Relaxed point defects in Mg6Se5S (C2/m)

Each is one defect in a periodic cell, named by the atoms that it adds and removes. Nearby atoms may have rearranged, and its site needn't be the most stable one. Unless it was free, the lattice is the bulk crystal's, which may come from another functional.

Mn in place of one Mg atom (Mg23MnS4Se20, atomic moments summing to 4.6 μB), loosely relaxed in r2SCAN:
48
Lattice="-5.5423 5.7593 6.2666 -5.5423 -5.7593 6.2666 7.7581 5.7593 6.2693" pbc="T T T"
Se -1.112 1.929 3.118
Mg -3.35 -1.873 4.679
Mn 0.078 -0.008 4.67
Mg -3.349 1.872 4.68
Mg -0.029 3.886 4.677
Se -5.539 -1.922 6.267
Se -2.233 0 6.273
Se -5.539 1.92 6.266
Se 1.118 1.935 6.275
Se -2.214 3.837 6.263
Se 4.434 3.835 6.265
Mg -1.082 -1.869 7.848
Mg -1.082 1.868 7.848
Mg -1.151 5.759 7.834
Mg -4.401 -3.891 7.852
Mg -4.497 -0.001 7.861
Mg -4.401 3.888 7.851
Mg 2.256 3.899 7.861
Mg 5.483 5.759 7.853
Se -3.325 -1.919 9.4
S -6.654 -0.001 9.398
S 0.001 -0.001 9.399
Se -3.323 1.918 9.399
Se 3.328 1.919 9.399
Se -6.657 3.824 9.38
Se 0 3.84 9.392
S -3.304 5.757 9.387
S 3.334 5.76 9.411
Se 0.001 7.677 9.391
Mg -8.808 -0.002 10.942
Mg -2.154 -0.001 10.942
Mg -5.571 1.87 10.943
Mg 1.08 1.873 10.945
Mg -2.246 3.886 10.943
Mg 1.167 5.758 10.944
Mg -2.246 7.631 10.943
Mg 1.08 9.644 10.945
Se -4.425 -0.001 12.527
Se -7.758 1.921 12.528
Se -1.109 1.924 12.532
Se -4.422 3.82 12.544
Se -1.115 5.758 12.521
Mg -3.287 1.859 14.127
Mg 0.024 3.897 14.11
Mg -3.382 5.758 14.121
Mg 0.023 7.618 14.109
Se -2.215 3.837 15.665
Se -3.324 5.758 18.797

Mn in place of one Mg atom (Mg23MnS4Se20, charge +2, atomic moments summing to 3.1 μB), loosely relaxed in r2SCAN:
48
Lattice="-5.5423 5.7593 6.2666 -5.5423 -5.7593 6.2666 7.7581 5.7593 6.2693" pbc="T T T"
Se -1.046 1.833 3.212
Mg -3.346 -1.902 4.714
Mn 0.061 0.002 4.676
Mg -3.346 1.907 4.714
Mg -0.018 3.917 4.685
Se -2.047 0.003 6.17
Se 1.065 1.819 6.175
Se -5.52 -1.91 6.313
Se -5.52 1.913 6.312
Se 4.439 3.811 6.3
Se -2.197 3.853 6.29
Se 7.754 5.76 6.271
Mg -4.389 -3.886 7.843
Mg -4.389 3.888 7.842
Mg -1.008 5.761 7.752
Mg 5.499 5.762 7.846
Mg -1.066 -1.876 7.883
Mg -1.066 1.88 7.885
Mg -4.62 0.001 7.972
Mg 2.332 3.991 7.956
Se -3.309 -1.894 9.384
S -6.7 0.001 9.426
S 0.033 0.001 9.404
Se -3.311 1.897 9.383
Se 3.343 1.939 9.377
Se 0.025 3.847 9.371
Se 0.024 7.676 9.37
Se -6.591 3.932 9.478
S -3.471 5.76 9.503
S 3.376 5.762 9.476
Mg -2.104 0.002 10.934
Mg -2.225 3.871 10.925
Mg -2.225 7.649 10.925
Mg -8.835 0.001 10.975
Mg -5.562 1.845 10.95
Mg 1.096 1.873 10.954
Mg 1.177 5.761 10.969
Mg 1.094 9.649 10.954
Se -4.48 3.942 12.439
Se -4.353 0.003 12.521
Se -1.123 5.76 12.484
Se -7.74 1.909 12.556
Se -1.103 1.95 12.564
Mg -0.011 3.957 14.064
Mg -3.36 5.76 14.14
Mg -0.011 7.564 14.064
Mg -3.21 1.773 14.222
Se -2.2 3.824 15.647

Mn in place of one Mg atom (Mg23MnS4Se20, charge +2, atomic moments summing to 3.2 μB), relaxed in HSE06:
48
Lattice="-5.5423 5.7593 6.2666 -5.5423 -5.7593 6.2666 7.7581 5.7593 6.2693" pbc="T T T"
Se -0.005 0.001 0.006
Se -1.058 1.85 3.203
Mg -3.34 -1.899 4.709
Mn 0.072 0.002 4.657
Mg -3.34 1.904 4.71
Mg -0.02 3.914 4.686
Se -2.034 0.003 6.172
Se 1.075 1.835 6.186
Se -5.513 -1.919 6.307
Se -5.514 1.921 6.305
Se -2.199 3.849 6.29
Se 4.436 3.805 6.293
Mg -1.034 5.761 7.779
Mg 5.5 5.763 7.848
Mg -4.384 -3.894 7.854
Mg -1.059 -1.877 7.886
Mg -1.058 1.882 7.887
Mg -4.385 3.895 7.852
Mg 2.323 3.983 7.948
Mg -4.623 0.001 7.969
Se -3.307 -1.895 9.381
S -6.693 0 9.426
S 0.03 0.002 9.404
Se -3.309 1.897 9.38
Se 3.338 1.941 9.383
Se 0.028 3.839 9.383
Se 0.027 7.683 9.381
Se -6.605 3.915 9.467
S -3.441 5.759 9.481
S 3.367 5.762 9.466
Mg -2.109 0.002 10.931
Mg -2.232 3.881 10.913
Mg -2.232 7.638 10.913
Mg -8.83 0.001 10.977
Mg -5.565 1.849 10.951
Mg 1.093 1.865 10.952
Mg 1.178 5.761 10.97
Mg 1.091 9.657 10.952
Se -4.473 3.926 12.45
Se -4.372 0.004 12.528
Se -1.116 5.76 12.493
Se -7.743 1.914 12.556
Se -1.105 1.955 12.555
Mg -0.005 3.943 14.077
Mg -3.367 5.76 14.138
Mg -0.004 7.576 14.077
Mg -3.218 1.781 14.215
Se -2.206 3.824 15.653

Mn in place of one Mg atom (Mg23MnS4Se20, charge +1, atomic moments summing to 3.9 μB), relaxed in HSE06:
48
Lattice="-5.5423 5.7593 6.2666 -5.5423 -5.7593 6.2666 7.7581 5.7593 6.2693" pbc="T T T"
Se -1.116 1.935 3.131
Mg -3.355 -1.89 4.663
Mn 0.08 -0.006 4.656
Mg -3.353 1.896 4.66
Mg -0.037 3.896 4.674
Se -2.029 0.003 6.143
Se 1.094 1.903 6.233
Se -5.502 -1.897 6.276
Se -5.504 1.9 6.281
Se -2.215 3.847 6.29
Se 4.442 3.813 6.269
Se 7.748 5.758 6.273
Mg -4.414 3.881 7.85
Mg -1.041 5.758 7.763
Mg 5.472 5.767 7.844
Mg -4.419 -3.881 7.85
Mg -1.055 -1.895 7.865
Mg -1.061 1.89 7.87
Mg 2.274 3.924 7.887
Mg -4.639 -0.001 7.965
Se -3.317 -1.894 9.365
S -6.702 0.007 9.429
S 0.011 -0.002 9.384
Se -3.321 1.89 9.366
Se 3.315 1.93 9.39
Se -6.651 3.852 9.412
Se -0.014 3.859 9.391
S 3.34 5.763 9.415
Se -0.016 7.653 9.395
S -3.463 5.757 9.492
Mg -2.119 -0.002 10.923
Mg -5.576 1.863 10.95
Mg 1.081 1.872 10.941
Mg -2.247 3.87 10.948
Mg -2.244 7.639 10.945
Mg 1.08 9.644 10.94
Mg -8.842 -0.003 10.966
Mg 1.169 5.759 10.95
Se -4.387 -0.008 12.503
Se -1.1 1.939 12.526
Se -4.432 3.817 12.521
Se -1.118 5.754 12.519
Se -7.762 1.908 12.555
Mg -3.271 1.845 14.145
Mg 0.006 3.902 14.1
Mg -3.373 5.75 14.122
Mg 0.005 7.607 14.096
Se -2.23 3.833 15.664

Mn in place of one Mg atom (Mg23MnS4Se20, atomic moments summing to 4.6 μB), relaxed in HSE06:
48
Lattice="-5.5423 5.7593 6.2666 -5.5423 -5.7593 6.2666 7.7581 5.7593 6.2693" pbc="T T T"
Se -1.108 1.921 3.128
Mg -3.352 -1.871 4.677
Mn 0.068 -0.001 4.671
Mg -3.352 1.869 4.677
Mg -0.028 3.888 4.675
Se -5.539 -1.926 6.263
Se -2.217 -0.001 6.264
Se -5.539 1.924 6.263
Se 1.112 1.923 6.265
Se -2.215 3.833 6.262
Se 4.435 3.834 6.264
Mg -1.16 5.758 7.849
Mg -4.402 -3.892 7.852
Mg -1.078 -1.87 7.851
Mg -4.492 -0.001 7.854
Mg -1.078 1.868 7.851
Mg -4.401 3.889 7.852
Mg 2.251 3.892 7.856
Mg 5.484 5.758 7.854
Se -3.323 -1.924 9.398
S -6.647 -0.001 9.396
S 0.002 -0.001 9.396
Se -3.323 1.921 9.398
Se 3.327 1.92 9.398
Se -6.65 3.837 9.396
Se 0.002 3.836 9.397
S -3.319 5.758 9.395
S 3.33 5.758 9.401
Se 0.002 7.68 9.397
Mg -8.805 -0.002 10.939
Mg -2.155 -0.002 10.941
Mg -5.57 1.868 10.942
Mg 1.08 1.87 10.944
Mg -2.244 3.888 10.941
Mg 1.169 5.758 10.943
Mg -2.245 7.628 10.942
Mg 1.08 9.647 10.944
Se -11.082 -0.001 12.53
Se -4.432 -0.001 12.53
Se -7.757 1.923 12.529
Se -1.107 1.923 12.531
Se -4.431 3.835 12.531
Se -1.11 5.758 12.529
Mg -3.292 1.865 14.122
Mg 0.029 3.891 14.117
Mg -3.382 5.758 14.122
Mg 0.03 7.625 14.117
Se -2.216 3.836 15.665

Mn in place of one Mg atom (Mg23MnS4Se20, charge +3, atomic moments summing to 3.9 μB), relaxed in HSE06:
48
Lattice="-5.5423 5.7593 6.2666 -5.5423 -5.7593 6.2666 7.7581 5.7593 6.2693" pbc="T T T"
Se -1.065 1.843 3.197
Mn 0.061 -0.001 4.647
Mg -3.356 -1.891 4.692
Mg -3.355 1.891 4.693
Mg -0.035 3.913 4.671
Se -2.041 0 6.155
Se 1.055 1.833 6.167
Se -5.531 -1.928 6.3
Se -5.531 1.925 6.298
Se -2.211 3.838 6.29
Se 4.42 3.801 6.277
Mg -4.397 -3.91 7.848
Mg -4.398 3.905 7.847
Mg -1.032 5.758 7.764
Mg 5.485 5.759 7.833
Mg -1.069 -1.868 7.878
Mg -1.067 1.867 7.878
Mg 2.31 3.982 7.938
Mg -4.646 -0.002 7.962
Se -3.321 -1.901 9.359
S -6.709 -0.002 9.424
S 0.018 -0.001 9.396
Se -3.322 1.897 9.359
Se 3.327 1.938 9.382
Se 0.017 3.83 9.375
S 3.356 5.759 9.447
Se 0.016 7.687 9.373
Se -6.611 3.916 9.463
S -3.456 5.756 9.471
Mg -2.124 -0.002 10.91
Mg -5.579 1.844 10.936
Mg 1.08 1.851 10.942
Mg -2.248 3.886 10.901
Mg -2.247 7.628 10.901
Mg 1.078 9.665 10.943
Mg -8.843 -0.001 10.978
Mg 1.167 5.759 10.955
Se -4.491 3.922 12.433
Se -4.379 0 12.507
Se 2.196 -0.001 12.533
Se -1.121 1.954 12.539
Se -1.13 5.757 12.49
Se -7.755 1.92 12.556
Mg -0.021 3.947 14.076
Mg -3.38 5.757 14.139
Mg -0.019 7.567 14.076
Mg -3.231 1.777 14.205
Se -2.217 3.82 15.652

Mn in place of one Mg atom (Mg23MnS4Se20, charge -1, atomic moments summing to 4.3 μB), relaxed in HSE06:
48
Lattice="-5.5423 5.7593 6.2666 -5.5423 -5.7593 6.2666 7.7581 5.7593 6.2693" pbc="T T T"
Se -1.103 1.921 3.13
Mg -3.355 -1.874 4.677
Mn 0.064 -0.002 4.662
Mg -3.355 1.87 4.677
Mg -0.027 3.888 4.676
Se -2.21 -0.002 6.262
Se 1.107 1.922 6.261
Se -2.208 3.832 6.266
Se 4.443 3.832 6.267
Mg -4.487 -0.001 7.85
Mg -1.08 1.867 7.849
Mg -4.398 -3.89 7.852
Mg -1.08 -1.87 7.851
Mg -4.398 3.892 7.854
Mg 2.252 3.89 7.851
Mg -1.164 5.758 7.855
Mg 5.478 5.759 7.858
Se -3.332 -1.922 9.395
S -6.644 -0.001 9.398
S 0.007 -0.002 9.396
Se -3.329 1.922 9.397
Se 3.32 1.921 9.398
Se -6.648 3.836 9.397
Se 0.009 3.835 9.394
S -3.319 5.758 9.399
S 3.322 5.76 9.4
Se 0.01 7.682 9.396
Mg -8.805 -0.001 10.94
Mg -2.155 -0.002 10.942
Mg -5.57 1.867 10.941
Mg 1.081 1.869 10.942
Mg -2.242 3.887 10.942
Mg 1.17 5.758 10.94
Mg -2.243 7.629 10.941
Mg 1.082 9.646 10.944
Se -4.439 -0.002 12.528
Se 2.21 0 12.534
Se -7.749 1.922 12.535
Se -1.099 1.924 12.532
Se -4.436 3.834 12.528
Se 2.212 3.833 12.532
Se -1.1 5.757 12.53
Se 2.212 7.684 12.534
Mg -3.289 1.866 14.118
Mg 0.026 3.893 14.122
Mg -3.379 5.758 14.118
Mg 0.026 7.624 14.121
Se -2.224 3.837 15.666

Bi in place of one Mg atom (BiMg23S4Se20, charge -1), loosely relaxed in r2SCAN:
48
Lattice="-5.5423 5.7593 6.2666 -5.5423 -5.7593 6.2666 7.7581 5.7593 6.2693" pbc="T T T"
Se -1.197 1.998 3.047
Mg -3.345 -1.844 4.745
Bi 0.036 -0.002 4.68
Mg -3.342 1.84 4.745
Mg -0.035 3.859 4.669
Se -2.199 3.788 6.218
Se 4.417 3.845 6.245
Se -5.527 5.758 6.28
Se 1.153 1.997 6.365
Se -2.6 -0.004 6.569
Mg -0.921 5.758 7.711
Mg -1.116 -1.848 7.832
Mg -1.115 1.843 7.831
Mg 5.486 5.758 7.815
Mg -4.335 -3.96 7.902
Mg -4.682 0 7.943
Mg 2.306 3.903 7.911
Mg -4.336 3.958 7.905
S -2.871 5.759 9.081
Se -6.744 3.755 9.315
Se -3.343 -1.979 9.44
S -6.674 -0.002 9.415
S -0.012 -0.002 9.414
Se 3.335 1.896 9.416
Se -3.343 1.977 9.44
Se 0.073 3.8 9.399
S 3.347 5.759 9.415
Se 0.075 7.713 9.401
Mg -2.253 7.567 10.85
Mg -2.145 -0.001 10.901
Mg -5.578 1.898 10.936
Mg -2.255 3.951 10.85
Mg 1.169 5.758 10.945
Mg -8.807 -0.001 10.968
Mg 1.086 1.89 10.954
Mg 1.088 9.625 10.953
Se -4.38 -0.001 12.484
Se -1.126 1.914 12.515
Se -7.741 1.969 12.484
Se 2.161 3.801 12.533
Se -1.148 5.758 12.503
Se 2.162 7.719 12.533
Se -4.392 3.763 12.633
Mg -0.036 3.9 14.057
Mg -0.038 7.615 14.055
Mg -3.238 1.855 14.177
Mg -3.41 5.758 14.17
Se -2.206 3.86 15.68

Bi in place of one Mg atom (BiMg23S4Se20, charge -3), loosely relaxed in r2SCAN:
48
Lattice="-5.5423 5.7593 6.2666 -5.5423 -5.7593 6.2666 7.7581 5.7593 6.2693" pbc="T T T"
Se -1.159 1.794 3.098
Mg -3.321 -1.939 4.734
Mg 0.084 0.05 4.682
Mg -3.273 1.897 4.724
Se -5.547 -1.969 6.296
Se -2.143 -0.04 6.294
Se -5.557 1.873 6.315
Se 1.137 1.855 6.332
Se 4.467 3.847 6.33
Se 7.716 5.736 6.312
Se -2.335 3.8 6.373
Se 1.357 5.786 6.563
Mg -4.306 0.024 7.761
Mg -1.001 1.914 7.84
Mg -1.091 5.698 7.785
Mg -0.934 -1.925 7.887
Mg -4.404 3.836 7.917
Mg 2.216 3.843 7.915
Mg 5.486 5.713 7.949
Mg -4.405 -3.827 7.98
S -7.76 0.002 9.065
Se -2.933 -2.084 9.419
Se -3.104 1.964 9.436
Se 0.002 3.863 9.443
S -3.387 5.732 9.386
S 0.043 -0.013 9.461
Se 3.167 2.024 9.455
Se -6.613 3.748 9.465
Se 0.039 7.564 9.46
S 3.434 5.715 9.582
Bi -5.6 -0.715 10.131
Mg -2.24 3.906 10.908
Mg -2.17 -0.032 10.958
Mg 1.051 1.867 10.979
Mg 1.206 5.714 10.986
Mg -2.281 7.529 10.952
Mg 1.031 9.598 10.972
Mg -8.959 -0.063 11.132
Mg -5.443 1.927 11.089
Se -1.193 5.721 12.415
Se -7.785 1.87 12.572
Se -1.099 1.895 12.555
Se -4.409 3.839 12.557
Mg -0.023 7.752 14.044
Mg -0.017 3.723 14.07
Mg -3.338 5.786 14.165
Mg -3.226 1.789 14.304
Se -2.396 3.72 15.73

Bi in place of one Mg atom (BiMg23S4Se20, charge -2, atomic moments summing to 0.6 μB), loosely relaxed in r2SCAN:
48
Lattice="-5.5423 5.7593 6.2666 -5.5423 -5.7593 6.2666 7.7581 5.7593 6.2693" pbc="T T T"
Se -1.177 1.797 3.057
Mg -3.329 -1.906 4.722
Mg 0.065 0.072 4.662
Mg -3.288 1.901 4.699
Se -5.523 -1.912 6.337
Se -2.161 -0.013 6.265
Se -5.55 1.875 6.313
Se 1.137 1.878 6.309
Se -2.347 3.833 6.345
Se 4.448 3.852 6.29
Se 7.705 5.758 6.275
Se 1.321 5.798 6.536
Mg -0.947 -1.896 7.824
Mg -4.302 0.069 7.82
Mg -1.01 1.937 7.798
Mg -1.142 5.724 7.817
Mg -4.416 -3.868 7.901
Mg 2.22 3.849 7.903
Mg -4.427 3.874 7.876
Mg 5.461 5.722 7.909
S -7.612 -0.036 9.044
Se -2.995 -2.035 9.338
S 0.03 0.005 9.423
Se -3.131 1.972 9.398
Se 3.199 2.01 9.446
Se -6.624 3.758 9.426
Se 0.002 3.869 9.436
S -3.383 5.756 9.367
Se 0.008 7.607 9.437
S 3.395 5.725 9.529
Bi -5.568 -0.859 10.322
Mg -2.137 -0.012 10.92
Mg -2.243 3.923 10.894
Mg -2.302 7.572 10.933
Mg 1.023 9.618 10.946
Mg -8.988 -0.038 11.042
Mg 1.05 1.886 10.96
Mg -5.41 1.958 11
Mg 1.194 5.739 10.972
Se -1.193 5.749 12.412
Se -7.747 1.871 12.511
Se -1.122 1.901 12.512
Se -4.408 3.853 12.519
Mg -0.075 3.718 14.023
Mg -0.047 7.735 14.023
Mg -3.356 5.799 14.136
Mg -3.257 1.84 14.258
Se -2.394 3.749 15.705

Bi in place of one Mg atom (BiMg23S4Se20, atomic moments summing to 0.7 μB), relaxed in r2SCAN:
48
Lattice="-5.5423 5.7593 6.2666 -5.5423 -5.7593 6.2666 7.7581 5.7593 6.2693" pbc="T T T"
Se -1.163 1.994 3.038
Mg -3.364 -1.878 4.708
Bi 0.047 -0.002 4.696
Mg -3.363 1.872 4.707
Mg -0.022 3.897 4.66
Se -2.187 3.8 6.218
Se 4.427 3.838 6.242
Se 1.173 1.997 6.346
Se -5.522 5.757 6.269
Se -2.467 -0.003 6.452
Mg -4.343 -3.898 7.822
Mg -4.344 3.893 7.823
Mg -1.024 5.757 7.766
Mg 5.494 5.758 7.8
Mg -1.101 -1.877 7.866
Mg -4.61 -0.003 7.911
Mg -1.1 1.872 7.865
Mg 2.305 3.927 7.901
S -3.036 5.758 9.186
Se -6.708 3.76 9.306
Se -3.331 -1.959 9.418
S -6.657 -0.003 9.404
S 0.003 -0.003 9.389
Se 3.346 1.908 9.4
Se -3.33 1.954 9.419
Se 0.057 3.814 9.391
S 3.357 5.756 9.406
Se 0.058 7.7 9.391
Mg -2.151 -0.002 10.908
Mg -5.564 1.857 10.926
Mg 1.092 1.873 10.941
Mg -2.209 3.901 10.878
Mg 1.176 5.757 10.939
Mg -2.208 7.614 10.878
Mg 1.094 9.641 10.941
Mg -8.797 -0.003 10.952
Se -4.401 -0.002 12.502
Se -1.117 1.92 12.511
Se -7.729 1.953 12.484
Se 2.188 3.81 12.522
Se -1.13 5.757 12.5
Se 2.189 7.704 12.522
Se -4.369 3.757 12.615
Mg -0.013 3.919 14.055
Mg -0.013 7.595 14.055
Mg -3.237 1.826 14.168
Mg -3.377 5.757 14.163
Se -2.195 3.844 15.663

Bi in place of one Mg atom (BiMg23S4Se20, charge +1), loosely relaxed in r2SCAN:
48
Lattice="-5.5423 5.7593 6.2666 -5.5423 -5.7593 6.2666 7.7581 5.7593 6.2693" pbc="T T T"
Se -1.154 1.844 3.069
Mg -3.361 -1.871 4.695
Mg 0.058 -0.038 4.676
Mg -3.393 1.834 4.688
Bi -0.005 3.878 4.707
Se 4.401 3.833 6.242
Se -5.537 -1.916 6.267
Se -2.204 0.009 6.26
Se 1.14 1.865 6.318
Se -2.309 3.84 6.331
Se 7.745 5.757 6.267
Mg -4.398 -3.905 7.805
Mg -1.007 -1.871 7.806
Mg -4.484 0.035 7.804
Mg 5.434 5.71 7.804
Mg -1.094 1.84 7.904
Mg -4.492 3.889 7.904
Mg 2.256 3.904 7.898
Mg -1.188 5.794 7.897
Se -3.232 -1.918 9.321
S -6.698 0.076 9.336
S 0.013 -0.006 9.406
Se -3.34 1.911 9.404
Se 3.32 1.931 9.397
Se -6.675 3.843 9.409
Se -0.012 3.848 9.392
S -3.339 5.771 9.395
S 3.326 5.755 9.409
Se 0.013 7.69 9.405
Mg -2.131 0.026 10.929
Mg -5.575 1.919 10.945
Mg 1.083 1.882 10.949
Mg -2.251 3.888 10.934
Mg 1.162 5.76 10.949
Mg -2.222 7.607 10.924
Mg -8.854 0.044 10.95
Mg 1.078 9.647 10.956
Se -7.751 1.919 12.525
Se -1.115 1.926 12.521
Se -4.42 3.839 12.534
Se -1.123 5.764 12.521
Se 2.197 7.691 12.53
Se -4.393 0.081 12.598
Mg 0.013 3.894 14.07
Mg -0.016 7.676 14.069
Mg -3.247 1.917 14.179
Mg -3.342 5.712 14.177
Se -2.191 3.84 15.685

Bi in place of one Mg atom (BiMg23S4Se20, charge +1), relaxed in HSE06:
48
Lattice="-5.5423 5.7593 6.2666 -5.5423 -5.7593 6.2666 7.7581 5.7593 6.2693" pbc="T T T"
Se -1.163 1.847 3.054
Mg -3.366 -1.868 4.697
Mg 0.053 -0.029 4.671
Mg -3.389 1.832 4.683
Bi -0.014 3.87 4.704
Se 4.396 3.83 6.243
Se -5.542 -1.92 6.273
Se -2.207 0.013 6.263
Se 1.15 1.865 6.32
Se -2.314 3.836 6.327
Mg -4.399 -3.91 7.81
Mg -1.001 -1.866 7.807
Mg -4.485 0.033 7.806
Mg 5.431 5.707 7.801
Mg -1.09 1.842 7.905
Mg -4.495 3.895 7.908
Mg 2.256 3.906 7.904
Mg -1.189 5.786 7.904
Se -3.235 -1.922 9.33
S -6.7 0.069 9.335
S 0.016 0.001 9.403
Se -3.34 1.917 9.4
Se 3.32 1.929 9.396
Se -6.681 3.842 9.411
Se -0.008 3.84 9.39
S -3.341 5.77 9.401
S 3.327 5.758 9.407
Se 0.015 7.689 9.403
Mg -2.123 0.03 10.926
Mg -5.578 1.915 10.94
Mg 1.079 1.884 10.947
Mg -2.24 3.89 10.927
Mg 1.158 5.754 10.945
Mg -2.216 7.601 10.923
Mg 1.073 9.651 10.948
Mg -8.851 0.044 10.95
Se 2.2 -0.003 12.528
Se -7.751 1.918 12.529
Se -1.115 1.93 12.53
Se -4.412 3.841 12.517
Se -1.128 5.762 12.529
Se 2.2 7.695 12.525
Se -4.386 0.087 12.602
Mg 0.01 3.897 14.072
Mg -0.016 7.672 14.07
Mg -3.244 1.927 14.187
Mg -3.341 5.703 14.182
Se -2.184 3.841 15.696

Bi in place of one Mg atom (BiMg23S4Se20, atomic moments summing to 0.6 μB), loosely relaxed in HSE06:
48
Lattice="-5.5423 5.7593 6.2666 -5.5423 -5.7593 6.2666 7.7581 5.7593 6.2693" pbc="T T T"
Se -1.167 1.875 3.054
Mg -3.348 -1.868 4.694
Mg 0.062 0.004 4.704
Mg -3.366 1.827 4.687
Bi -0.012 3.893 4.703
Se 4.401 3.842 6.244
Se -5.524 -1.923 6.279
Se -2.212 0.005 6.278
Se -2.298 3.832 6.335
Se 1.233 1.72 6.441
Se 1.178 5.808 6.361
Mg -4.403 -3.909 7.815
Mg -1.002 -1.869 7.822
Mg -4.547 0.044 7.837
Mg 5.443 5.728 7.815
Mg -1.053 1.835 7.879
Mg -4.488 3.896 7.894
Mg 2.236 3.861 7.897
Mg -1.182 5.779 7.904
S -6.806 0.241 9.188
Se -3.237 -1.931 9.333
S -0.007 -0.02 9.434
Se -3.343 1.905 9.395
Se 3.306 1.961 9.448
Se -0.028 3.837 9.395
Se -6.66 3.888 9.419
S -3.353 5.773 9.39
S 3.328 5.762 9.416
Se 0.014 7.684 9.409
Mg -2.133 0.034 10.929
Mg -8.796 0.051 10.915
Mg -5.601 1.862 10.897
Mg 1.074 1.881 10.947
Mg -2.263 3.888 10.929
Mg 1.169 5.752 10.946
Mg -2.254 7.595 10.941
Mg 1.074 9.653 10.947
Se 2.209 0.002 12.52
Se -7.735 1.907 12.538
Se -1.108 1.934 12.533
Se -4.435 3.782 12.505
Se -1.102 5.736 12.469
Se 2.223 7.717 12.493
Mg -0.057 7.723 14.023
Mg 0.037 3.949 14.091
Mg -3.249 1.908 14.181
Mg -3.303 5.659 14.203
Se -2.179 3.831 15.697

Bi in place of one Mg atom (BiMg23S4Se20, charge -1, atomic moments summing to 1.2 μB), relaxed in HSE06:
48
Lattice="-5.5423 5.7593 6.2666 -5.5423 -5.7593 6.2666 7.7581 5.7593 6.2693" pbc="T T T"
Se -1.239 1.744 2.966
Mg -3.333 -1.871 4.692
Mg 0.045 0.033 4.678
Mg -3.336 1.822 4.678
Bi -0.017 3.936 4.697
Se 4.399 3.842 6.235
Se -5.514 -1.926 6.28
Se -2.202 0.007 6.288
Se -2.303 3.827 6.35
Se 1.229 1.759 6.432
Se 1.27 5.94 6.485
Mg -4.435 -3.914 7.843
Mg -0.998 -1.868 7.826
Mg -4.554 0.033 7.838
Mg 5.411 5.682 7.795
Mg -1.049 1.843 7.872
Mg -4.493 3.895 7.891
Mg 2.217 3.892 7.892
Mg -1.137 5.781 7.875
S -6.842 0.215 9.145
Se -3.232 -1.926 9.321
S -0.007 -0.011 9.434
Se -3.355 1.895 9.386
Se 3.297 1.959 9.437
Se -6.641 3.827 9.436
Se -0.039 3.838 9.398
S -3.354 5.77 9.381
Se -0.011 7.698 9.434
S 3.32 5.729 9.47
Mg -2.169 0.045 10.949
Mg -8.79 0.052 10.92
Mg -5.583 1.797 10.932
Mg 1.079 1.88 10.947
Mg -2.277 3.885 10.935
Mg 1.165 5.751 10.947
Mg -2.272 7.591 10.932
Mg 1.072 9.656 10.948
Se -7.739 1.901 12.545
Se -1.089 1.959 12.491
Se -4.452 3.829 12.494
Se -1.104 5.739 12.468
Se 2.224 7.709 12.49
Mg -0.064 7.728 14.012
Mg 0.05 3.909 14.095
Mg -3.199 1.955 14.228
Mg -3.317 5.677 14.182
Se -2.186 3.851 15.7
Se -3.309 5.752 18.763

Bi in place of one Mg atom (BiMg23S4Se20, charge -3), relaxed in HSE06:
48
Lattice="-5.5423 5.7593 6.2666 -5.5423 -5.7593 6.2666 7.7581 5.7593 6.2693" pbc="T T T"
Se -0.042 -0.024 0.048
Se -1.154 1.81 3.104
Mg -3.324 -1.939 4.732
Mg 0.089 0.047 4.683
Mg -3.273 1.896 4.722
Se -5.553 -1.975 6.294
Se -2.151 -0.042 6.3
Se -5.555 1.878 6.311
Se 1.139 1.856 6.335
Se 4.462 3.855 6.326
Se -2.319 3.798 6.36
Se 1.355 5.776 6.557
Mg -4.325 0.023 7.769
Mg -0.999 1.914 7.845
Mg -1.089 5.698 7.776
Mg -0.931 -1.923 7.894
Mg -4.398 3.838 7.911
Mg 2.22 3.839 7.92
Mg -4.406 -3.824 7.983
Mg 5.484 5.719 7.953
S -7.76 0.002 9.064
Se -2.941 -2.088 9.429
Se -3.107 1.963 9.435
Se 0.004 3.872 9.442
S -3.39 5.731 9.381
S 0.042 -0.013 9.46
Se 3.174 2.019 9.453
Se -6.608 3.749 9.464
Se 0.034 7.559 9.453
S 3.438 5.718 9.589
Bi -5.604 -0.708 10.125
Mg -2.238 3.911 10.906
Mg -2.176 -0.029 10.95
Mg 1.049 1.861 10.979
Mg 1.208 5.718 10.985
Mg -2.278 7.517 10.95
Mg 1.028 9.602 10.968
Mg -8.954 -0.064 11.143
Mg -5.452 1.921 11.087
Se -1.189 5.723 12.424
Se -7.791 1.874 12.578
Se -1.104 1.892 12.553
Se -4.409 3.834 12.557
Mg -0.015 7.76 14.042
Mg -0.014 3.718 14.069
Mg -3.334 5.786 14.168
Mg -3.226 1.78 14.307
Se -2.395 3.721 15.727

Bi in place of one Mg atom (BiMg23S4Se20, charge -2, atomic moments summing to 0.6 μB), loosely relaxed in HSE06:
48
Lattice="-5.5423 5.7593 6.2666 -5.5423 -5.7593 6.2666 7.7581 5.7593 6.2693" pbc="T T T"
Se -1.171 1.818 3.064
Mg -3.333 -1.907 4.72
Mg 0.069 0.07 4.66
Mg -3.289 1.902 4.694
Se -5.528 -1.915 6.338
Se -2.164 -0.014 6.268
Se -5.545 1.879 6.31
Se 1.138 1.886 6.306
Se -2.327 3.832 6.33
Se 4.444 3.857 6.288
Se 7.702 5.756 6.281
Se 1.317 5.788 6.532
Mg -0.946 -1.898 7.83
Mg -4.307 0.07 7.819
Mg -1.006 1.94 7.801
Mg -1.144 5.725 7.81
Mg -4.416 -3.868 7.899
Mg 2.225 3.845 7.91
Mg -4.42 3.874 7.869
Mg 5.458 5.728 7.916
S -7.616 -0.041 9.055
Se -3.008 -2.04 9.345
S 0.027 0.004 9.421
Se -3.132 1.97 9.397
Se 3.205 2.004 9.446
Se -6.619 3.761 9.426
Se 0.004 3.877 9.436
S -3.387 5.753 9.361
Se 0 7.602 9.428
S 3.398 5.728 9.535
Bi -5.57 -0.856 10.318
Mg -2.142 -0.013 10.913
Mg -2.239 3.931 10.895
Mg -2.298 7.56 10.93
Mg 1.019 9.619 10.941
Mg 1.048 1.882 10.959
Mg -5.416 1.954 10.996
Mg 1.198 5.744 10.973
Mg -8.989 -0.037 11.056
Se -1.187 5.754 12.424
Se -7.752 1.875 12.516
Se -1.129 1.897 12.512
Se -4.408 3.849 12.517
Mg -0.076 3.714 14.02
Mg -0.035 7.74 14.024
Mg -3.354 5.801 14.137
Mg -3.261 1.835 14.262
Se -2.394 3.75 15.703
